Relaxed structures: P4/nmm BiOBr(001) on Cmcm Sr2Ta2O7(010)

3 cells of BiOBr(001) on 2 of Sr2Ta2O7(010), with [100] along [100]; the film is strained by +0.7% and −3.4% in the plane and +2.3% along its normal. The learned potential PET-MAD placed the film on the substrate, for up to three pairs of terminations. DFT then relaxed up to 6 Å on each side of the interface, with the rest of the substrate held and the rest of the film rigid, and the same atoms of each slab alone.

The interface (18 Bi, 18 Br, 74 O, 16 Sr and 16 Ta atoms), relaxed in r2SCAN+rVV10:
142
Lattice="3.9549 0 0 0 11.3787 0 0 0 64" pbc="T T F"
O 1.979 2.858 7.088
O 1.978 5.657 7.1
O 1.979 8.547 7.088
O 1.978 11.347 7.1
Sr 0 4.257 7.593
Sr 0 9.946 7.593
Ta 1.979 1.418 8.207
Ta 1.979 7.107 8.207
O 0 1.422 8.57
O 0 7.112 8.57
O 1.977 0.03 9.937
O 1.975 2.824 9.928
O 1.977 5.72 9.937
O 1.975 8.513 9.928
Sr 0.005 1.424 11.173
Ta 1.982 4.268 11.161
Sr 0.005 7.113 11.173
Ta 1.982 9.958 11.161
O 0 4.267 11.369
O 0 9.956 11.369
O 1.977 0 12.651
O 1.977 2.845 12.651
O 1.977 5.689 12.651
O 1.977 8.534 12.651
O 0 1.422 13.932
O 0 7.112 13.932
Ta 1.977 1.422 14.147
Sr 0 4.267 14.106
Ta 1.977 7.112 14.147
Sr 0 9.956 14.106
O 1.977 2.893 15.356
O 1.977 5.641 15.356
O 1.977 8.582 15.356
O 1.977 11.331 15.356
O 0 4.267 16.715
O 0 9.956 16.715
Ta 1.977 4.267 17.001
Ta 1.977 9.956 17.001
O 1.977 2.907 18.273
O 1.977 5.627 18.273
O 1.977 8.596 18.273
O 1.977 11.317 18.273
Sr 0 1.422 18.439
Sr 0 7.112 18.439
Sr 1.977 4.267 20.455
Sr 1.977 9.956 20.455
O 0 0.062 20.621
O 0 2.783 20.621
O 0 5.751 20.621
O 0 8.472 20.621
Ta 0 1.422 21.892
Ta 0 7.112 21.892
O 1.977 1.422 22.179
O 1.977 7.112 22.179
O 0 0.048 23.538
O 0 2.796 23.538
O 0 5.737 23.538
O 0 8.486 23.538
Ta 0 4.267 24.746
Ta 0 9.956 24.746
Sr 1.977 1.422 24.788
Sr 1.977 7.112 24.788
O 1.977 4.267 24.962
O 1.977 9.956 24.962
O 0 0 26.243
O 0 2.845 26.243
O 0 5.689 26.243
O 0 8.534 26.243
O 1.978 1.425 27.542
O 1.978 7.115 27.539
Ta 0 1.424 27.731
Sr 1.978 4.276 27.721
Ta 0 7.114 27.739
Sr 1.977 9.952 27.724
O 0 5.64 28.939
O 0 2.853 28.984
O 0 8.559 28.97
O 0 11.344 28.954
O 1.978 4.26 30.319
O 1.978 9.971 30.322
Ta 0 4.293 30.676
Ta 0 9.981 30.678
Sr 1.978 1.471 31.286
Sr 1.978 7.16 31.482
O 0 0.048 31.792
O 0 2.876 31.828
O 0 5.746 31.78
O 0 8.557 31.822
Br 1.978 1.493 34.495
Br 1.979 5.29 34.456
Br 1.979 9.084 34.461
Bi 0.001 3.402 36.039
Bi 0 10.966 36.04
Bi 0.002 7.187 36.05
O 0.001 1.497 37.322
O 1.979 3.393 37.267
O 3.954 5.287 37.333
O 1.981 7.181 37.286
O 0 9.084 37.336
O 1.977 10.972 37.272
Bi 1.978 1.494 38.552
Bi 1.978 5.284 38.568
Bi 1.978 9.08 38.569
Br 0.001 3.39 40.15
Br 0.001 7.183 40.15
Br 0.001 10.976 40.15
Br 1.979 1.492 42.781
Br 1.979 5.285 42.781
Br 1.979 9.078 42.781
Bi 0.001 3.389 44.361
Bi 0.001 7.182 44.361
Bi 0.001 10.975 44.361
O 1.979 3.39 45.608
O 1.979 7.183 45.608
O 1.979 10.976 45.608
O 0.001 1.493 45.654
O 0.001 5.286 45.654
O 0.001 9.079 45.654
Bi 1.979 1.493 46.901
Bi 1.979 5.286 46.901
Bi 1.979 9.079 46.901
Br 0.001 3.39 48.483
Br 0.001 7.183 48.483
Br 0.001 10.976 48.483
Br 1.979 1.492 51.113
Br 1.979 5.285 51.113
Br 1.979 9.078 51.113
Bi 3.954 3.392 52.68
Bi 3.954 7.184 52.68
Bi 3.954 10.977 52.68
O 1.977 3.392 53.922
O 1.977 7.184 53.922
O 1.977 10.977 53.922
O 3.954 1.494 53.972
O 3.954 5.287 53.972
O 3.954 9.08 53.972
Bi 1.974 1.493 55.209
Bi 1.974 5.286 55.209
Bi 1.974 9.079 55.209
Br 3.953 3.392 56.823
Br 3.953 7.185 56.823
Br 3.953 10.978 56.823

The strained slab of P4/nmm BiOBr(001) alone (18 Bi, 18 Br and 18 O atoms), relaxed in r2SCAN+rVV10:
54
Lattice="3.9549 0 0 0 11.3787 0 0 0 35.84" pbc="T T F"
Br 1.979 1.496 6.739
Br 1.98 5.288 6.74
Br 1.98 9.081 6.742
Bi 0.002 3.392 8.341
Bi 0.002 7.185 8.341
Bi 0.002 10.978 8.341
O 0.002 1.496 9.628
O 1.98 3.392 9.576
O 0.003 5.289 9.628
O 1.98 7.185 9.577
O 0.002 9.082 9.629
O 1.98 10.978 9.577
Bi 1.98 1.495 10.863
Bi 1.98 5.288 10.863
Bi 1.98 9.081 10.864
Br 0.003 3.391 12.443
Br 0.003 7.183 12.443
Br 0.003 10.976 12.443
Br 1.981 1.493 15.073
Br 1.981 5.286 15.073
Br 1.981 9.079 15.073
Bi 0.004 3.39 16.654
Bi 0.004 7.183 16.654
Bi 0.004 10.976 16.654
O 0.003 1.494 17.946
O 1.981 3.391 17.901
O 0.003 5.286 17.946
O 1.981 7.184 17.901
O 0.003 9.079 17.946
O 1.981 10.977 17.901
Bi 1.981 1.494 19.193
Bi 1.981 5.287 19.193
Bi 1.981 9.08 19.193
Br 0.003 3.391 20.775
Br 0.003 7.183 20.775
Br 0.003 10.976 20.775
Br 1.981 1.493 23.405
Br 1.981 5.286 23.405
Br 1.981 9.079 23.405
Bi 0.002 3.392 24.973
Bi 0.002 7.185 24.973
Bi 0.002 10.978 24.973
O 1.979 3.392 26.214
O 1.979 7.185 26.214
O 1.979 10.978 26.214
O 0.002 1.495 26.264
O 0.002 5.287 26.264
O 0.002 9.08 26.264
Bi 1.977 1.494 27.501
Bi 1.977 5.286 27.501
Bi 1.977 9.079 27.501
Br 0.001 3.393 29.115
Br 0.001 7.186 29.115
Br 0.001 10.979 29.115
